Relaxed structures: Fm-3m Au(111) on C2/m AlNbO4(110)

11 cells of Au(111) on 2 of AlNbO4(110), with [21-3] along [1-12]; the film is strained by +0.3% and −2.9% in the plane and +1.8% along its normal. The learned potential PET-MAD placed the film on the substrate, for up to three pairs of terminations. DFT then relaxed up to 6 Å on each side of the interface, with the rest of the substrate held and the rest of the film rigid, and the same atoms of each slab alone.

The interface (Al24Au55Nb24O96), relaxed in r2SCAN+rVV10:
199
Lattice="-4.4462 6.1866 0 -8.2298 -6.1866 0 0 0 46.08" pbc="T T F"
O -10.573 -0.026 6.917
O -4.235 -0.026 6.917
O -8.838 2.087 7.272
O -2.5 2.087 7.272
O -8.675 -1.704 7.389
O -2.337 -1.704 7.389
Al -8.878 0.165 7.561
Al -2.54 0.165 7.561
O -7.07 0.463 7.675
O -0.732 0.463 7.675
Nb -8.951 -3.448 7.839
Nb -7.06 2.739 7.839
O -7.184 -4.009 8.288
O -5.292 2.178 8.288
Nb -11.686 -0.088 8.37
Nb -5.348 -0.088 8.37
O -5.53 -1.879 8.625
O -3.638 4.307 8.625
Al -5.476 -3.663 8.861
Al -3.585 2.523 8.861
O -9.678 0.585 9.158
O -3.34 0.585 9.158
O -9.759 -3.369 9.487
O -7.867 2.817 9.487
O -11.825 0.338 10.419
O -5.487 0.338 10.419
O -5.599 -3.661 10.765
O -3.707 2.526 10.765
Al -9.973 0.57 11.016
Al -3.635 0.57 11.016
O -9.787 -1.235 11.27
O -3.448 -1.235 11.27
Nb -9.929 -3.009 11.406
Nb -8.037 3.178 11.406
O -8.211 0.881 11.548
O -1.873 0.881 11.548
O -8.25 -3.587 11.928
O -6.358 2.6 11.928
Nb -8.409 -5.885 12.097
Nb -6.518 0.302 12.097
O -6.652 -1.481 12.225
O -4.761 4.705 12.225
Al -6.505 -3.295 12.443
Al -4.613 2.892 12.443
O -10.84 0.944 12.663
O -4.502 0.944 12.663
O -4.657 -3.073 12.998
O -2.765 3.113 12.998
O -8.463 -5.494 14.017
O -6.572 0.693 14.017
O -6.726 -3.325 14.352
O -4.834 2.862 14.352
Al -11.061 0.914 14.572
Al -4.723 0.914 14.572
O -10.914 -0.9 14.791
O -4.576 -0.9 14.791
Nb -4.711 -2.683 14.919
Nb -2.819 3.504 14.919
O -9.316 1.206 15.088
O -2.978 1.206 15.088
O -9.362 -3.247 15.498
O -7.47 2.94 15.498
Nb -7.63 0.642 15.667
Nb -1.292 0.642 15.667
O -7.765 -1.141 15.795
O -5.873 5.046 15.795
Al -7.617 -2.955 16.014
Al -5.725 3.232 16.014
O -7.506 -4.903 16.234
O -5.614 1.284 16.234
O -5.769 -2.733 16.568
O -3.877 3.453 16.568
O -7.684 1.033 17.587
O -1.346 1.033 17.587
O -7.838 -2.984 17.922
O -5.947 3.202 17.922
Al -7.727 -4.932 18.142
Al -5.835 1.254 18.142
O -12.026 -0.559 18.361
O -5.688 -0.559 18.361
Nb -5.823 -2.343 18.489
Nb -3.931 3.844 18.489
O -10.429 1.546 18.658
O -4.091 1.546 18.658
O -10.474 -2.907 19.068
O -4.136 -2.907 19.068
Nb -8.742 0.982 19.237
Nb -2.404 0.982 19.237
O -8.877 -0.801 19.365
O -2.539 -0.801 19.365
Al -8.729 -2.615 19.584
Al -6.838 3.572 19.584
O -8.618 -4.563 19.804
O -6.727 1.624 19.804
O -6.881 -2.393 20.139
O -4.989 3.794 20.139
O -8.796 1.373 21.158
O -2.458 1.373 21.158
O -8.951 -2.644 21.492
O -7.059 3.542 21.492
Al -8.84 -4.592 21.712
Al -6.948 1.595 21.712
O -6.8 -0.219 21.931
O -0.462 -0.219 21.931
Nb -6.935 -2.003 22.059
Nb -5.043 4.184 22.059
O -7.098 -4.299 22.206
O -5.207 1.889 22.209
O -5.24 -2.573 22.61
O -3.347 3.613 22.61
Nb -9.866 1.325 22.786
Nb -3.526 1.33 22.786
O -9.991 -0.456 22.907
O -3.654 -0.45 22.903
Al -9.821 -2.267 23.126
Al -3.481 -2.261 23.122
O -7.848 1.956 23.381
O -1.507 1.956 23.385
O -7.972 -2.05 23.731
O -6.074 4.146 23.731
O -10.009 1.7 24.707
O -3.663 1.718 24.709
O -10.089 -2.286 24.986
O -3.746 -2.274 24.968
Al -8.023 1.939 25.264
Al -1.681 1.942 25.276
O -7.931 0.149 25.509
O -1.596 0.157 25.515
Nb -8.088 -1.64 25.713
Nb -6.206 4.554 25.719
O -6.282 2.281 25.835
O -8.172 -3.918 25.868
Nb -6.432 -4.457 26.411
O -6.379 -2.178 26.381
Nb -4.561 1.732 26.397
O -4.497 4.014 26.408
Al -4.581 -1.903 26.541
Al -10.918 -1.903 26.563
O -11.105 -0.057 26.607
O -4.779 -0.053 26.56
O -9.003 2.393 26.834
O -2.695 2.392 26.872
O -9.204 -1.704 27.227
O -2.887 -1.675 27.222
Au -6.159 -4.032 29.333
Au -5.521 1.615 29.306
Au -8.769 -5.157 29.414
Au -8.46 -2.349 29.472
Au -5.814 -1.201 29.463
Au -10.856 -0.623 29.528
Au -3.162 -0.086 29.484
Au -8.179 0.481 29.463
Au -2.903 2.712 29.473
Au -7.908 3.253 29.505
Au -5.222 4.41 29.493
Au -7.729 -3.827 31.879
Au -5.088 -2.717 31.874
Au -10.097 -2.15 31.881
Au -2.435 -1.596 31.892
Au -7.451 -1.023 31.889
Au -4.799 0.093 31.891
Au -9.804 0.678 31.897
Au -2.14 1.22 31.888
Au -7.139 1.781 31.878
Au -4.516 2.898 31.898
Au -4.239 5.727 31.919
Au -9.337 -3.684 34.284
Au -6.689 -2.559 34.284
Au -4.04 -1.434 34.284
Au -9.053 -0.872 34.284
Au -1.391 -0.309 34.284
Au -6.405 0.253 34.284
Au -11.418 0.816 34.284
Au -3.756 1.378 34.284
Au -8.77 1.94 34.284
Au -6.121 3.065 34.284
Au -3.472 4.19 34.284
Au -8.641 -5.178 36.702
Au -5.992 -4.053 36.702
Au -8.357 -2.366 36.702
Au -5.708 -1.241 36.702
Au -10.722 -0.678 36.702
Au -3.06 -0.116 36.702
Au -8.073 0.446 36.702
Au -5.425 1.571 36.702
Au -2.776 2.696 36.702
Au -7.79 3.258 36.702
Au -5.141 4.383 36.702
Au -7.66 -3.864 39.183
Au -5.012 -2.739 39.183
Au -10.025 -2.177 39.183
Au -2.363 -1.615 39.183
Au -7.377 -1.052 39.183
Au -4.728 0.073 39.183
Au -9.742 0.635 39.183
Au -2.079 1.198 39.183
Au -7.093 1.76 39.183
Au -4.444 2.885 39.183
Au -4.16 5.697 39.183

The strained slab of Fm-3m Au(111) alone (Au55), relaxed in r2SCAN+rVV10:
55
Lattice="-4.4462 6.1866 0 -8.2298 -6.1866 0 0 0 23.04" pbc="T T F"
Au -8.781 -5.141 6.655
Au -6.133 -4.015 6.656
Au -8.496 -2.329 6.657
Au -5.847 -1.203 6.656
Au -10.861 -0.641 6.658
Au -3.199 -0.078 6.656
Au -8.213 0.484 6.656
Au -5.565 1.609 6.656
Au -2.916 2.734 6.656
Au -7.929 3.296 6.656
Au -5.28 4.421 6.657
Au -7.777 -3.811 9.123
Au -5.128 -2.686 9.122
Au -10.142 -2.123 9.122
Au -2.481 -1.561 9.123
Au -7.494 -0.999 9.123
Au -4.845 0.126 9.123
Au -9.858 0.689 9.123
Au -2.196 1.251 9.123
Au -7.209 1.813 9.123
Au -4.561 2.938 9.123
Au -4.278 5.751 9.123
Au -7.065 -5.298 11.524
Au -9.43 -3.611 11.524
Au -6.781 -2.486 11.524
Au -4.132 -1.361 11.524
Au -9.146 -0.799 11.524
Au -1.484 -0.236 11.524
Au -6.497 0.326 11.524
Au -3.849 1.451 11.524
Au -8.862 2.013 11.524
Au -6.213 3.138 11.524
Au -3.565 4.263 11.524
Au -8.733 -5.105 13.942
Au -6.085 -3.98 13.942
Au -8.45 -2.293 13.942
Au -5.801 -1.168 13.942
Au -10.815 -0.606 13.942
Au -3.152 -0.043 13.942
Au -8.166 0.519 13.942
Au -5.517 1.644 13.942
Au -2.868 2.769 13.942
Au -7.882 3.331 13.942
Au -5.233 4.456 13.942
Au -7.753 -3.791 16.423
Au -5.104 -2.666 16.423
Au -10.118 -2.104 16.423
Au -2.455 -1.542 16.423
Au -7.469 -0.979 16.423
Au -4.82 0.146 16.423
Au -9.834 0.708 16.423
Au -2.172 1.27 16.423
Au -7.185 1.833 16.423
Au -4.537 2.958 16.423
Au -4.253 5.77 16.423
